Relaxed structures from a DFT study of interstitial H near the interface of Hf0.5Zr0.5O2/SiO2 on Si(001)

They can include metastable forms and reference structures, such as a clean host or a free molecule. Learned potentials proposed many of the starting structures, and made any amorphous part.

A periodic cell (H9Hf34O260Si244Zr32, charge +1), relaxed in HSE06:
579
Lattice="10.8885 10.8885 0 -10.8885 10.8885 0 1.0861 -0.355 38.0228" pbc="T T T"
O 2.85 13.622 0.147
O -2.57 8.115 0.197
O -8.033 13.628 0.183
O -2.572 19.004 0.217
Si -1.44 9.28 0.264
Si 4.028 14.743 0.296
Si -6.861 14.756 0.331
Si -1.426 20.153 0.282
Si 1.996 7.076 0.39
Si -6.804 9.389 0.439
Si 4.106 9.4 0.441
Si 1.591 12.625 0.422
Si 1.996 17.934 0.405
Si 1.588 1.759 0.475
Si -3.7 6.99 0.502
Si -3.691 17.869 0.52
Si -1.714 3.585 0.644
Si -3.399 12.68 0.553
Si 7.506 12.693 0.592
Si -1.723 14.461 0.613
Si 0.233 8.168 1.554
Si -8.072 10.947 1.638
Si 2.824 10.953 1.629
Si 0.238 19.036 1.568
Si 3.011 5.48 1.737
Si -2.424 10.913 1.713
Si 8.481 10.91 1.726
Si -5.217 13.667 1.669
Si 5.667 13.674 1.67
Si 3.026 16.346 1.737
Si -2.592 5.401 1.808
Si -5.265 8.205 1.759
Si 5.631 8.203 1.765
Si -2.582 16.272 1.808
Si 0.092 2.786 1.901
Si 0.092 13.655 1.853
Si -1.111 6.808 3.001
Si -9.369 9.538 3.015
Si 1.522 9.547 3.005
Si -6.623 12.271 2.99
Si 4.266 12.274 2.988
Si -1.109 17.68 3.009
Si 1.554 4.18 3.098
Si -6.55 6.806 3.138
Si 4.335 6.813 3.14
Si -3.864 9.582 3.055
Si 7.032 9.579 3.06
Si 1.55 15.046 3.076
Si -1.114 1.297 3.211
Si -3.972 4.118 3.166
Si -1.115 12.186 3.189
Si -3.966 14.995 3.166
Si -2.55 2.717 4.446
Si -7.982 8.195 4.395
Si -2.491 8.176 4.377
Si 2.904 8.203 4.394
Si -5.265 10.923 4.395
Si 5.625 10.924 4.392
Si -7.963 13.636 4.389
Si -2.542 13.6 4.442
Si 2.921 13.632 4.385
Si 0.208 16.378 4.449
Si -2.488 19.056 4.379
Si -5.251 5.473 4.547
Si 0.201 5.509 4.455
Si 5.638 5.47 4.539
Si -10.639 10.841 4.509
Si 0.247 10.846 4.497
Si -1.164 4.1 5.778
Si 4.25 4.088 5.811
Si -3.836 6.843 5.809
Si 7.051 6.838 5.808
Si 1.562 6.86 5.789
Si -6.608 9.548 5.768
Si -1.157 9.506 5.799
Si 4.28 9.552 5.766
Si -9.286 12.266 5.794
Si -3.91 12.259 5.786
Si 1.598 12.265 5.792
Si 6.973 12.26 5.787
Si -1.16 14.982 5.779
Si 4.244 14.975 5.808
Si 1.563 17.736 5.786
Si -1.158 20.387 5.804
Si 0.208 2.736 7.134
Si 2.906 5.482 7.138
Si -5.231 8.197 7.142
Si 5.655 8.196 7.139
Si -2.528 10.894 7.118
Si 8.356 10.891 7.116
Si -5.252 13.624 7.147
Si 0.209 13.622 7.137
Si 5.628 13.623 7.145
Si 2.904 16.365 7.141
Si -2.502 5.456 7.17
Si 0.202 8.171 7.172
Si -7.94 10.912 7.166
Si 2.945 10.913 7.164
Si -2.5 16.341 7.168
Si 0.202 19.049 7.171
Si -1.177 1.367 8.473
Si -3.896 4.088 8.498
Si 1.558 4.123 8.489
Si -6.598 6.814 8.492
Si -1.147 6.815 8.539
Si 4.291 6.817 8.494
Si -9.32 9.532 8.5
Si 1.568 9.538 8.505
Si -3.862 9.553 8.503
Si 7.021 9.552 8.503
Si -6.575 12.272 8.527
Si -1.175 12.257 8.48
Si 4.308 12.272 8.528
Si -3.89 14.977 8.504
Si 1.557 15.007 8.495
Si -1.148 17.698 8.541
Si 2.951 2.793 9.834
Si 0.166 10.877 9.834
Si 11.053 10.872 9.825
Si 2.948 13.677 9.842
Si 0.209 5.45 9.885
Si -5.246 5.45 9.862
Si 5.646 5.454 9.864
Si -7.939 8.184 9.86
Si -2.523 8.184 9.88
Si 2.95 8.188 9.862
Si 8.362 8.182 9.879
Si -5.193 10.917 9.871
Si 5.688 10.915 9.873
Si -2.54 13.604 9.861
Si 8.342 13.599 9.851
Si 0.208 16.334 9.89
Si 1.561 1.384 11.062
Si 1.558 12.273 11.08
Si -1.207 4.089 11.186
Si -3.902 6.82 11.215
Si 1.584 6.827 11.219
Si 6.986 6.824 11.223
Si -6.53 9.533 11.195
Si 4.354 9.537 11.205
Si -1.202 14.979 11.205
Si 1.584 17.712 11.221
Si 4.314 4.112 11.27
Si -1.184 9.545 11.267
Si 9.702 9.543 11.262
Si 7.024 12.249 11.287
Si -3.861 12.252 11.289
Si 4.313 14.997 11.271
Si 0.169 2.657 12.416
Si -7.916 10.981 12.385
Si 2.963 10.976 12.406
Si 0.174 13.548 12.443
Si -2.551 5.467 12.565
Si 2.965 5.524 12.605
Si -5.204 8.18 12.632
Si 0.218 8.179 12.579
Si 5.683 8.185 12.642
Si -2.549 16.364 12.578
Si 2.964 16.406 12.608
Si 0.216 19.068 12.575
Si -2.558 10.856 12.7
Si 8.328 10.852 12.697
Si -5.212 13.626 12.655
Si 5.675 13.622 12.657
Si 1.524 4.045 13.688
Si -9.213 9.611 13.722
Si 1.533 14.937 13.718
Si 1.666 9.607 13.75
Si -1.163 6.819 13.922
Si -6.61 12.205 13.917
Si -1.103 12.214 13.934
Si 4.278 12.206 13.928
Si 9.789 12.215 13.914
Si -1.157 17.716 13.939
Si -6.627 6.913 14.047
Si -3.876 15.019 14.02
Si 7.018 15.013 14.016
Si 4.252 6.925 14.056
Si -3.885 9.482 14.149
Si 7.008 9.483 14.16
Si 2.618 2.524 15.043
Si 0.571 0.191 15.139
Si 0.044 5.181 15.051
Si 2.624 13.408 15.073
Si 0.043 16.075 15.07
Si -2.158 2.971 15.177
Si -7.604 8.771 15.189
Si 3.284 8.785 15.221
Si -5.795 10.404 15.22
Si 5.1 10.41 15.23
Si 0.562 11.076 15.171
Si -2.166 13.867 15.184
Si -5.024 5.759 15.319
Si 5.859 5.771 15.317
Si -2.65 7.847 15.461
Si 8.245 7.851 15.486
O 1.565 1.402 15.598
O 1.562 12.288 15.605
O -1.045 4.085 15.664
O -1.054 14.982 15.671
O -3.827 6.768 15.777
O 7.064 6.77 15.773
H 0.835 5.807 16.132
H 0.818 16.696 16.167
O 3.051 3.364 16.369
O 3.053 14.197 16.427
O -2.728 13.106 16.517
O 8.172 13.091 16.509
O 0.316 21.126 16.528
O 0.332 10.264 16.581
H -5.524 10.829 16.624
H 5.374 10.839 16.632
O 2.491 19.518 16.65
O 5.144 5.397 16.734
O 2.513 8.676 16.698
O 5.156 16.25 16.732
O -1.97 8.109 16.945
O -1.989 18.98 16.988
Si 1.304 9.375 17.544
Si 1.293 20.238 17.488
Si 2.588 3.408 17.912
O -0.846 5.932 17.974
Si -3.018 13.613 18.021
Si 7.879 13.593 18.014
Si 2.586 14.266 17.97
O -4.409 14.435 17.96
O 6.466 14.38 17.962
O -0.849 16.819 18.038
O 1.072 4.009 18.053
Si 5.318 4.651 18.141
O 1.072 14.882 18.093
Si 5.32 15.503 18.141
Si -1.085 7.52 18.178
O 0.353 8.254 18.216
Si -1.087 18.41 18.22
O 0.352 19.141 18.209
O -1.662 3.497 18.486
O -8.247 12.802 18.493
O -1.657 14.375 18.506
O 3.824 4.207 18.623
Si -0.383 4.513 18.614
O -8.906 10.259 18.634
O 2.648 12.795 18.611
O 3.828 15.087 18.645
O 1.974 10.261 18.724
Si -0.381 15.39 18.657
O -3.387 12.385 18.976
O 7.559 12.362 18.985
O -4.946 5.54 19.32
O 5.925 5.584 19.323
Si -8.824 11.652 19.439
O -1.848 7.74 19.624
Si 2.064 11.644 19.561
O -1.806 18.674 19.683
O 0.567 1.241 19.869
O -4.221 10.093 19.993
O 6.69 10.08 20.008
O 0.562 12.13 19.959
O -0.163 4.741 20.194
O -0.161 15.609 20.239
Si -3.352 11.447 20.273
Si 7.575 11.426 20.284
O -1.769 11.129 20.501
O 9.158 11.096 20.529
Si -4.513 5.183 20.834
O -7.917 11.496 20.762
Si -4.503 16.098 20.83
O 2.932 11.483 20.912
Si -0.451 1.002 21.073
O -3.062 4.55 21.134
Si -0.509 11.9 21.115
O -3.055 15.461 21.111
Si -1.642 7.981 21.215
Hf -4.858 8.802 21.313
Hf 6.016 8.802 21.324
Si -1.658 18.892 21.285
O -4.516 6.655 21.529
O 6.365 6.674 21.545
O 5.293 15.045 21.506
O -5.581 15.051 21.476
O -0.465 8.935 21.581
O 3.3 5.787 21.714
O -3.819 12.133 21.651
O 7.098 12.114 21.658
O 3.267 16.637 21.741
O -0.512 19.846 21.747
Zr -1.149 4.444 21.803
Zr -1.162 15.347 21.844
O -0.815 2.386 21.907
O -6.698 8.234 21.911
O -0.861 13.286 21.948
O 4.167 8.262 21.963
O -2.99 8.542 22.026
O 2.862 3.18 22.145
O -1.502 6.578 22.084
O 7.864 8.567 22.07
O -1.541 17.477 22.123
Si 3.914 4.383 22.22
O 1.574 7.678 22.219
O 1.621 18.629 22.215
O 0.281 0.298 22.346
O 2.855 14.043 22.251
Si 3.907 15.252 22.275
Si 3.049 7.199 22.436
O 0.113 11.15 22.417
Si 3.076 18.079 22.425
O -5.419 10.258 22.589
O 5.457 10.259 22.619
Hf -7.74 11.97 22.647
Hf 3.135 11.937 22.822
O 0.427 4.748 23.153
Zr 0.702 9.222 23.156
O 0.393 15.672 23.198
Zr 0.784 20.15 23.196
Zr -3.273 6.619 23.323
O 2.59 9.969 23.334
O -8.188 10.057 23.348
Zr -3.294 17.531 23.383
Hf -4.298 11.76 23.542
Hf 6.604 11.751 23.544
O -6.057 12.763 23.594
O 4.906 12.819 23.593
O 1.679 1.82 23.768
O 1.569 12.695 23.776
O 3.869 4.578 23.883
O -1.995 4.842 23.939
O -4.384 5.029 23.92
O 3.875 15.464 23.934
O -4.416 15.907 23.891
Hf -0.383 1.556 23.968
Hf -0.475 12.424 24.016
O 8.467 12.831 24.049
O -2.03 15.781 24.003
O 3.374 7.203 24.104
O -4.957 7.607 24.091
O 5.893 7.615 24.122
O -2.491 12.899 24.055
O 3.403 18.073 24.08
Hf 1.886 3.824 24.208
Zr -6.365 9.22 24.189
Zr 4.466 9.204 24.17
Hf 1.842 14.705 24.234
Zr -0.395 6.009 24.691
O 0.595 7.841 24.716
O -2.105 7.395 24.795
O -0.372 10.611 24.84
O 10.747 10.663 24.817
Zr -0.443 16.936 24.763
O -2.139 18.356 24.834
O 0.622 18.754 24.753
O -4.454 10.149 24.855
O 6.265 10.179 24.938
Hf 5.045 5.929 25.051
O 3.72 11.248 25.112
Zr -3.372 14.53 25.096
Zr 7.558 14.49 25.058
Hf 5.061 16.842 25.05
O 0.161 3.028 25.314
O -6.886 11.091 25.323
O 0.104 13.936 25.332
O 1.433 5.492 25.437
O 6.595 12.605 25.543
O 1.392 16.361 25.482
O -4.337 12.591 25.569
Zr 4.556 13.123 25.75
Zr -6.366 13.113 25.779
O 2.707 3.04 25.959
O -7.201 8.689 26.021
O 2.703 13.883 25.961
O -5.307 14.923 26.021
O 5.647 14.953 26.028
Hf 2.16 7.332 26.072
O 3.69 8.802 26.073
Hf 2.167 18.184 26.082
O 6.734 6.3 26.383
O -4.212 6.418 26.474
O -1 5.96 26.607
O 3.777 6.069 26.581
O 8.727 9.775 26.58
O 3.766 16.895 26.571
O -1.067 16.9 26.651
Hf -2.422 7.432 26.796
Hf 8.365 7.601 26.841
O -2.41 9.601 26.815
Zr -4.114 10.744 26.776
Zr 6.935 10.652 26.775
O 1.26 9.134 26.934
Hf -0.434 10.389 26.881
Hf 10.669 10.432 26.865
Zr 3.009 10.512 26.942
O 1.393 11.641 26.922
O 1.634 0.734 27.026
O -2.858 3.781 26.953
O -2.909 14.662 26.996
O 1.399 20.002 27.034
Zr -7.636 10.387 27.073
O -1.029 12.307 27.142
O -0.848 1.44 27.18
Hf 1.01 2.669 27.232
Hf 0.907 13.578 27.228
O 4.684 11.854 27.392
O -6.229 12.05 27.534
O 6.59 8.859 27.625
O -5.26 9.446 27.697
Zr -4.36 4.939 27.955
Zr -4.361 15.892 27.978
O 1.905 6.878 28.097
O -0.828 7.866 28.094
O 1.878 17.687 28.113
O -0.841 18.819 28.09
O 7.29 12.058 28.205
O -0.449 3.903 28.269
O -3.684 12.085 28.297
O -0.502 14.805 28.266
O 2.262 3.793 28.412
Hf 8.905 13.413 28.435
O 2.246 14.591 28.402
Hf -2.045 13.403 28.476
O 4.928 14.609 28.54
Zr 3.359 16.277 28.539
O 4.903 3.841 28.624
Zr 3.404 5.508 28.589
O -2.758 6.121 28.576
O -2.803 17.098 28.606
Hf -0.822 5.839 28.845
Hf -0.874 16.766 28.813
O -5.725 6.448 28.917
O 5.232 6.507 28.908
O 2.805 9.725 28.927
O -7.743 9.524 29.024
O -0.29 10.305 28.956
O 10.703 10.3 28.979
Zr 0.882 8.523 29.052
Zr 0.914 19.375 29.066
Zr 5.606 12.772 29.256
Zr -5.326 12.906 29.31
Hf -5.496 8.388 29.395
O 0.89 12.745 29.447
O 0.941 1.88 29.488
Hf 5.794 8.419 29.459
O -3.594 14.411 29.506
O 7.315 14.357 29.461
O 5.409 10.538 29.708
O -7.224 12.402 30.012
O 3.734 12.423 29.969
O 0.262 6.937 30.205
O -3.757 8.355 30.24
O -5.414 10.765 30.239
O 0.205 17.878 30.22
Hf 2.351 3.032 30.309
O 9.271 12.766 30.323
Hf 2.325 13.841 30.317
O 7.397 8.257 30.449
O -1.645 12.782 30.353
O 2.868 15.989 30.433
O 2.889 5.158 30.461
Hf 3.595 10.4 30.591
Zr -0.029 11.378 30.662
Zr 10.874 11.418 30.661
O -1.328 4.689 30.817
Hf -7.483 10.431 30.781
O -1.312 15.592 30.821
H -4.737 10.599 30.922
O 4.442 8.545 30.984
O 0.955 9.398 30.962
O 1.175 20.295 30.953
O -6.484 8.626 31.127
O 5.858 13.41 31.325
O -5.08 13.503 31.375
Zr -2.97 14.199 31.502
Zr 7.919 14.161 31.472
O 1.044 3.758 31.749
O 1.954 11.803 31.681
O 1.932 0.891 31.802
Si -3.242 8.483 31.773
O 1.06 14.613 31.774
O -1.744 7.997 31.955
Si 7.75 8.459 32.01
Si -0.323 4.558 32.067
O -3.805 4.967 32.148
O 3.524 14.306 32.139
Si -0.3 15.442 32.06
O 3.471 3.441 32.174
Hf 0.243 7.922 32.195
O -3.481 10.045 32.199
O -3.789 15.89 32.186
O -1.652 18.841 32.233
Hf 0.335 18.807 32.235
O 2.388 7.277 32.35
O 7.482 10.002 32.389
O -1.046 11.001 32.367
O 9.904 10.986 32.367
O 2.433 18.138 32.38
Zr 2.49 5.253 32.564
Si 4.842 13.516 32.599
Si -6.09 13.566 32.647
Zr 2.534 16.101 32.558
O 0.298 5.888 32.72
O -4.31 7.642 32.73
O -3.103 12.636 32.687
O 7.859 12.63 32.695
O 0.357 16.764 32.702
O 3.2 9.889 32.762
O 6.571 7.647 32.854
O -7.704 9.906 32.931
O 4.756 6.036 33.039
Hf 4.054 8.012 33.044
Si -2.534 11.162 32.963
Si 8.431 11.164 33.017
O 4.26 12.041 32.968
O -6.661 12.086 33.045
Si -4.465 6.021 33.144
Hf -6.827 8.001 33.136
Si 2.747 11.411 33.071
O 4.775 16.926 33.057
O -1.118 3.652 33.18
Si 6.399 6.013 33.2
Si -8.162 11.438 33.208
O -1.12 14.538 33.163
O 5.438 14.225 33.936
O 0.207 8.762 33.984
O -5.49 14.282 33.978
O 0.321 19.608 34.038
O 1.921 11.704 34.388
O 1.881 0.846 34.501
O 2.441 5.291 34.508
O 2.46 16.133 34.508
O -3.694 5.923 34.569
O 7.177 5.879 34.621
O -2.765 10.942 34.569
O 8.272 11 34.634
Si -0.915 3.497 34.844
Si -0.908 14.333 34.822
O 3.417 7.7 34.903
O 3.406 18.537 34.969
O 0.612 2.968 35.207
O 0.623 13.797 35.164
O -1.652 7.511 35.326
O -2.079 13.345 35.283
O 8.789 13.435 35.344
O -1.623 18.351 35.331
O -1.282 4.961 35.397
Si -0.166 8.195 35.44
O 3.486 13.446 35.411
O -1.295 15.782 35.404
O 3.463 2.605 35.466
Si 2.443 6.545 35.533
Si 1.957 12.863 35.534
Si -5.797 13.741 35.503
Si 5.112 13.704 35.466
Si -0.133 19.027 35.468
Si 1.932 2.037 35.609
Si -2.425 6.115 35.573
Si -3.112 12.132 35.62
O -4.711 12.512 35.606
O 6.206 12.484 35.6
Si -2.414 16.962 35.588
Si 2.439 17.36 35.566
Si 7.817 12.168 35.657
O 0.931 7.063 35.781
O 0.924 17.86 35.825
O -0.108 9.263 36.688
O 5.436 14.701 36.713
O -0.076 20.106 36.705
O -5.456 14.726 36.751
O 2.847 5.963 36.991
O 1.875 12.165 36.988
O 2.854 16.786 37.021
O 1.842 1.337 37.059
O -3.06 6.05 37.06
O -2.749 11.686 37.118
O -3.034 16.914 37.082
H -5.078 9.603 37.244
O 8.161 11.715 37.154
H -0.15 3.65 37.335
H 5.84 9.615 37.253
H -0.157 14.532 37.306
O -6.796 7.896 37.99
O 4.108 7.915 37.988
